Relaxed structures from a DFT study of the bcc Mo(110) / 7 atomic planes of Ti-terminated rock-salt TiN(111) / bcc Mo(110) junction

They can include metastable forms and reference structures, such as a clean host or a free molecule. Learned potentials proposed many of the starting structures, and made any amorphous part.

The stack (Mo100N27Ti36), relaxed in r2SCAN under constraints:
163
Lattice="5.2111 0 0 -2.4472 13.4455 0 0 0 43" pbc="T T F"
Mo 3.786 0.672 6.5
Mo 0.936 2.017 6.5
Mo 3.297 3.361 6.5
Mo 0.446 4.706 6.5
Mo 2.807 6.05 6.5
Mo -0.043 7.395 6.5
Mo 2.318 8.74 6.5
Mo -0.533 10.084 6.5
Mo 1.828 11.429 6.5
Mo -1.022 12.773 6.5
Mo 0 0 8.73
Mo 2.361 1.345 8.73
Mo -0.489 2.689 8.73
Mo 1.871 4.034 8.73
Mo -0.979 5.378 8.73
Mo 1.382 6.723 8.73
Mo -1.468 8.067 8.73
Mo 0.893 9.412 8.73
Mo -1.958 10.756 8.73
Mo 0.403 12.101 8.73
Mo 3.787 0.675 10.953
Mo 0.934 2.025 10.954
Mo 3.291 3.369 10.961
Mo 0.44 4.711 10.968
Mo 2.804 6.053 10.971
Mo -0.041 7.396 10.973
Mo 2.324 8.737 10.971
Mo -0.526 10.077 10.963
Mo 1.832 11.42 10.957
Mo -1.02 12.768 10.954
Mo -2.444 13.444 13.149
Mo 2.351 1.342 13.157
Mo 4.704 2.692 13.178
Mo 1.854 4.041 13.195
Mo 4.22 5.381 13.212
Mo 1.378 6.72 13.219
Mo -1.462 8.061 13.214
Mo 0.908 9.407 13.203
Mo -1.939 10.756 13.188
Mo 0.418 12.102 13.165
Mo 3.786 0.684 15.385
Mo 0.861 2.029 15.366
Mo 3.181 3.361 15.393
Mo 0.342 4.698 15.428
Mo 2.756 6.043 15.445
Mo -0.026 7.391 15.444
Mo 2.394 8.734 15.429
Mo -0.425 10.072 15.405
Mo 1.931 11.416 15.393
Mo -0.957 12.773 15.398
Ti -1.246 8.269 17.748
Ti 1.342 9.748 17.744
Ti 1.377 0.828 17.762
Ti 4.051 2.351 17.759
Ti 1.462 3.852 17.753
Ti 4.043 5.332 17.752
Ti 1.397 6.8 17.751
Ti -1.24 11.242 17.75
Ti 1.438 12.751 17.76
N 3.095 0.851 18.913
N 0.537 2.343 18.924
N 3.165 3.831 18.938
N 0.558 5.319 18.946
N 3.149 6.808 18.943
N 0.525 8.299 18.933
N 3.121 9.793 18.92
N 0.53 11.291 18.906
N -2.025 12.796 18.904
Ti 4.807 0.849 20.114
Ti 2.248 2.341 20.116
Ti -0.325 3.833 20.121
Ti 2.293 5.326 20.129
Ti -0.313 6.82 20.131
Ti 2.286 8.313 20.128
Ti -0.323 9.809 20.123
Ti 2.287 11.306 20.117
Ti -0.292 12.802 20.114
N 1.33 0.839 21.368
N 3.977 2.333 21.378
N 1.402 3.825 21.384
N 4.023 5.318 21.382
N 1.419 6.814 21.375
N -1.192 8.31 21.367
N 1.412 9.806 21.36
N -1.183 11.3 21.356
N 1.449 12.792 21.359
Ti 3.061 0.831 22.625
Ti 0.504 2.323 22.626
Ti 3.144 3.817 22.624
Ti 0.549 5.314 22.618
Ti 3.152 6.811 22.614
Ti 0.54 8.305 22.609
Ti 3.142 9.799 22.61
Ti 0.545 11.292 22.616
Ti -2.035 12.785 22.623
N 4.771 0.827 23.823
N 2.228 2.326 23.833
N -0.317 3.83 23.836
N 2.315 5.331 23.825
N -0.295 6.827 23.811
N 2.293 8.318 23.799
N -0.329 9.807 23.794
N 2.27 11.295 23.798
N -0.322 12.783 23.811
Ti 1.268 0.84 24.978
Ti 3.967 2.366 24.978
Ti 1.447 3.879 24.985
Ti 4.092 5.378 24.995
Ti 1.48 6.861 24.993
Ti -1.158 8.333 24.989
Ti 1.406 9.801 24.987
Ti -1.232 11.275 24.987
Ti 1.375 12.768 24.983
Mo 1.279 2.395 27.342
Mo 3.593 3.754 27.345
Mo 0.727 5.103 27.34
Mo 3.108 6.441 27.318
Mo 0.309 7.782 27.298
Mo 2.738 9.129 27.293
Mo -0.052 10.475 27.303
Mo 2.336 11.815 27.334
Mo 4.202 1.042 27.363
Mo -0.538 13.147 27.369
Mo -0.606 5.765 29.54
Mo 1.763 7.112 29.527
Mo -1.078 8.455 29.52
Mo 1.293 9.794 29.523
Mo -1.551 11.133 29.538
Mo 0.404 0.385 29.574
Mo 2.752 1.73 29.59
Mo -0.111 3.072 29.581
Mo 2.243 4.416 29.557
Mo 0.811 12.479 29.555
Mo 4.176 1.05 31.785
Mo 1.324 2.403 31.784
Mo 3.684 3.753 31.782
Mo 0.831 5.097 31.777
Mo 3.191 6.438 31.769
Mo 0.343 7.778 31.765
Mo 2.709 9.121 31.765
Mo -0.136 10.463 31.768
Mo 2.225 11.805 31.774
Mo -0.629 13.148 31.782
Mo 0.39 0.383 34.007
Mo 2.751 1.728 34.007
Mo -0.099 3.072 34.007
Mo 2.262 4.417 34.007
Mo -0.588 5.761 34.007
Mo 1.772 7.106 34.007
Mo -1.078 8.45 34.007
Mo 1.283 9.795 34.007
Mo -1.567 11.14 34.007
Mo 0.794 12.484 34.007
Mo 4.176 1.055 36.237
Mo 1.326 2.4 36.237
Mo 3.687 3.744 36.237
Mo 0.837 5.089 36.237
Mo 3.198 6.434 36.237
Mo 0.347 7.778 36.237
Mo 2.708 9.123 36.237
Mo -0.142 10.467 36.237
Mo 2.219 11.812 36.237
Mo -0.632 13.156 36.237

One of the parted halves (Mo50N27Ti36), relaxed in r2SCAN with the first 20 atoms held:
113
Lattice="5.2111 0 0 -2.4472 13.4455 0 0 0 43" pbc="T T F"
Mo 3.786 0.672 6.5
Mo 0.936 2.017 6.5
Mo 3.297 3.361 6.5
Mo 0.446 4.706 6.5
Mo 2.807 6.05 6.5
Mo -0.043 7.395 6.5
Mo 2.318 8.74 6.5
Mo -0.533 10.084 6.5
Mo 1.828 11.429 6.5
Mo -1.022 12.773 6.5
Mo 0 0 8.73
Mo 2.361 1.345 8.73
Mo -0.489 2.689 8.73
Mo 1.871 4.034 8.73
Mo -0.979 5.378 8.73
Mo 1.382 6.723 8.73
Mo -1.468 8.067 8.73
Mo 0.893 9.412 8.73
Mo -1.958 10.756 8.73
Mo 0.403 12.101 8.73
Mo 3.787 0.676 10.952
Mo 0.933 2.025 10.954
Mo 3.289 3.369 10.962
Mo 0.44 4.711 10.969
Mo 2.805 6.053 10.972
Mo -0.04 7.396 10.973
Mo 2.325 8.736 10.97
Mo -0.526 10.076 10.962
Mo 1.832 11.419 10.956
Mo -1.02 12.769 10.953
Mo -2.446 13.443 13.147
Mo 2.348 1.342 13.16
Mo 4.703 2.693 13.181
Mo 1.854 4.041 13.199
Mo 4.221 5.381 13.215
Mo 1.38 6.72 13.221
Mo -1.46 8.061 13.215
Mo 0.91 9.408 13.202
Mo -1.938 10.757 13.186
Mo 0.417 12.101 13.161
Mo 3.775 0.684 15.378
Mo 0.851 2.028 15.364
Mo 3.177 3.36 15.397
Mo 0.346 4.698 15.433
Mo 2.765 6.045 15.447
Mo -0.016 7.391 15.444
Mo 2.402 8.733 15.427
Mo -0.423 10.071 15.402
Mo 1.928 11.417 15.393
Mo -0.964 12.775 15.398
Ti 1.497 3.876 17.749
Ti -1.211 8.291 17.749
Ti 1.385 9.771 17.747
Ti 1.433 0.858 17.756
Ti 4.096 2.379 17.752
Ti 4.074 5.353 17.751
Ti 1.428 6.82 17.753
Ti -1.188 11.268 17.752
Ti 1.497 12.779 17.757
N 3.146 0.876 18.915
N 0.579 2.368 18.926
N 3.199 3.858 18.94
N 0.589 5.346 18.949
N 3.181 6.833 18.948
N 0.562 8.322 18.939
N 3.164 9.815 18.925
N 0.581 11.315 18.911
N -1.969 12.82 18.909
Ti 4.858 0.872 20.109
Ti 2.291 2.364 20.111
Ti -0.292 3.857 20.118
Ti 2.322 5.351 20.128
Ti -0.284 6.844 20.133
Ti 2.32 8.337 20.131
Ti -0.282 9.832 20.126
Ti 2.336 11.328 20.117
Ti -0.238 12.824 20.111
N 1.384 0.867 21.361
N 4.017 2.359 21.367
N 1.43 3.85 21.372
N 4.045 5.342 21.374
N 1.445 6.835 21.373
N -1.155 8.33 21.368
N 1.462 9.826 21.362
N -1.123 11.322 21.356
N 1.511 12.817 21.356
Ti 3.117 0.861 22.615
Ti 0.535 2.354 22.619
Ti 3.157 3.848 22.624
Ti 0.563 5.342 22.627
Ti 3.179 6.837 22.627
Ti 0.585 8.333 22.623
Ti 3.205 9.827 22.618
Ti 0.62 11.321 22.615
Ti -1.961 12.814 22.614
N 4.851 0.863 23.829
N 2.267 2.356 23.833
N -0.32 3.849 23.836
N 2.3 5.344 23.838
N -0.293 6.84 23.837
N 2.325 8.335 23.834
N -0.266 9.83 23.83
N 2.358 11.324 23.827
N -0.226 12.817 23.827
Ti 1.376 0.861 24.936
Ti 4.002 2.355 24.94
Ti 1.415 3.851 24.944
Ti 4.036 5.345 24.947
Ti 1.443 6.839 24.946
Ti -1.149 8.333 24.943
Ti 1.471 9.827 24.939
Ti -1.116 11.321 24.935
Ti 1.511 12.814 24.934

One of the parted halves (Mo50N27Ti36, net moment 5.4 μB), relaxed in r2SCAN with the first 20 atoms held:
113
Lattice="5.2111 0 0 -2.4472 13.4455 0 0 0 43" pbc="T T F"
Mo 3.786 0.672 6.5
Mo 0.936 2.017 6.5
Mo 3.297 3.361 6.5
Mo 0.446 4.706 6.5
Mo 2.807 6.05 6.5
Mo -0.043 7.395 6.5
Mo 2.318 8.74 6.5
Mo -0.533 10.084 6.5
Mo 1.828 11.429 6.5
Mo -1.022 12.773 6.5
Mo 0 0 8.73
Mo 2.361 1.345 8.73
Mo -0.489 2.689 8.73
Mo 1.871 4.034 8.73
Mo -0.979 5.378 8.73
Mo 1.382 6.723 8.73
Mo -1.468 8.067 8.73
Mo 0.893 9.412 8.73
Mo -1.958 10.756 8.73
Mo 0.403 12.101 8.73
Mo 3.787 0.674 10.953
Mo 0.934 2.025 10.954
Mo 3.29 3.369 10.96
Mo 0.439 4.711 10.968
Mo 2.803 6.054 10.971
Mo -0.041 7.396 10.973
Mo 2.324 8.737 10.971
Mo -0.526 10.077 10.964
Mo 1.832 11.419 10.958
Mo -1.02 12.767 10.954
Mo -2.443 13.444 13.149
Mo 2.351 1.342 13.155
Mo 4.704 2.691 13.177
Mo 1.853 4.041 13.194
Mo 4.219 5.382 13.211
Mo 1.378 6.721 13.22
Mo -1.462 8.061 13.216
Mo 0.908 9.407 13.205
Mo -1.938 10.756 13.19
Mo 0.419 12.102 13.167
Mo 3.793 0.682 15.386
Mo 0.866 2.03 15.363
Mo 3.181 3.363 15.387
Mo 0.337 4.699 15.425
Mo 2.748 6.044 15.444
Mo -0.034 7.391 15.445
Mo 2.389 8.734 15.431
Mo -0.427 10.072 15.407
Mo 1.933 11.414 15.392
Mo -0.952 12.77 15.397
Ti 1.322 9.735 17.747
Ti 1.35 0.81 17.758
Ti 4.025 2.335 17.756
Ti 1.437 3.839 17.751
Ti 4.02 5.32 17.752
Ti 1.375 6.789 17.754
Ti -1.266 8.258 17.752
Ti -1.262 11.227 17.751
Ti 1.413 12.735 17.758
N 3.07 0.836 18.912
N 0.51 2.33 18.921
N 3.135 3.82 18.935
N 0.529 5.309 18.946
N 3.123 6.796 18.947
N 0.502 8.285 18.94
N 3.101 9.777 18.927
N 0.511 11.274 18.912
N -2.047 12.778 18.907
Ti 4.786 0.833 20.106
Ti 2.221 2.325 20.107
Ti -0.358 3.818 20.114
Ti 2.259 5.312 20.123
Ti -0.346 6.805 20.129
Ti 2.258 8.298 20.129
Ti -0.346 9.792 20.124
Ti 2.269 11.288 20.116
Ti -0.309 12.785 20.109
N 1.314 0.828 21.364
N 3.949 2.322 21.37
N 1.364 3.812 21.375
N 3.981 5.304 21.378
N 1.382 6.797 21.377
N -1.219 8.291 21.373
N 1.396 9.787 21.367
N -1.19 11.284 21.361
N 1.442 12.778 21.36
Ti 3.049 0.823 22.615
Ti 0.468 2.317 22.618
Ti 3.091 3.81 22.622
Ti 0.498 5.304 22.627
Ti 3.115 6.799 22.627
Ti 0.52 8.295 22.624
Ti 3.14 9.79 22.619
Ti 0.553 11.284 22.615
Ti -2.029 12.777 22.613
N 4.785 0.826 23.826
N 2.199 2.32 23.829
N -0.388 3.81 23.833
N 2.236 5.306 23.835
N -0.359 6.804 23.835
N 2.258 8.296 23.832
N -0.331 9.793 23.828
N 2.29 11.288 23.825
N -0.294 12.778 23.824
Ti 1.312 0.825 24.941
Ti 3.932 2.315 24.944
Ti 1.346 3.817 24.948
Ti -1.218 8.301 24.949
Ti 1.409 9.792 24.946
Ti -1.186 11.281 24.941
Ti 1.441 12.781 24.94
Ti 3.974 5.309 24.951
Ti 1.375 6.8 24.952

One of the parted halves (Mo50), relaxed in r2SCAN with the first 20 atoms held:
50
Lattice="5.2111 0 0 -2.4472 13.4455 0 0 0 43" pbc="T T F"
Mo 0.39 0.383 34.007
Mo 2.751 1.728 34.007
Mo -0.099 3.072 34.007
Mo 2.262 4.417 34.007
Mo -0.588 5.761 34.007
Mo 1.772 7.106 34.007
Mo -1.078 8.45 34.007
Mo 1.283 9.795 34.007
Mo -1.567 11.14 34.007
Mo 0.794 12.484 34.007
Mo 4.176 1.055 36.237
Mo 1.326 2.4 36.237
Mo 3.687 3.744 36.237
Mo 0.837 5.089 36.237
Mo 3.198 6.434 36.237
Mo 0.347 7.778 36.237
Mo 2.708 9.123 36.237
Mo -0.142 10.467 36.237
Mo 2.219 11.812 36.237
Mo -0.632 13.156 36.237
Mo 4.174 1.055 27.41
Mo 1.324 2.401 27.41
Mo 3.684 3.745 27.41
Mo 0.834 5.09 27.41
Mo 3.195 6.434 27.41
Mo 0.345 7.78 27.41
Mo 2.706 9.123 27.41
Mo -0.144 10.47 27.41
Mo 2.217 11.812 27.411
Mo -0.633 13.159 27.411
Mo 0.389 0.384 29.533
Mo 2.75 1.728 29.534
Mo -0.101 3.073 29.533
Mo 2.26 4.418 29.534
Mo -0.59 5.762 29.533
Mo 1.771 7.107 29.534
Mo -1.079 8.451 29.533
Mo 1.281 9.796 29.534
Mo -1.569 11.14 29.533
Mo 0.792 12.485 29.534
Mo 4.176 1.056 31.776
Mo 1.325 2.4 31.776
Mo 3.686 3.745 31.776
Mo 0.836 5.089 31.776
Mo 3.197 6.434 31.776
Mo 0.346 7.778 31.776
Mo 2.707 9.123 31.776
Mo -0.143 10.468 31.776
Mo 2.218 11.812 31.776
Mo -0.632 13.157 31.776
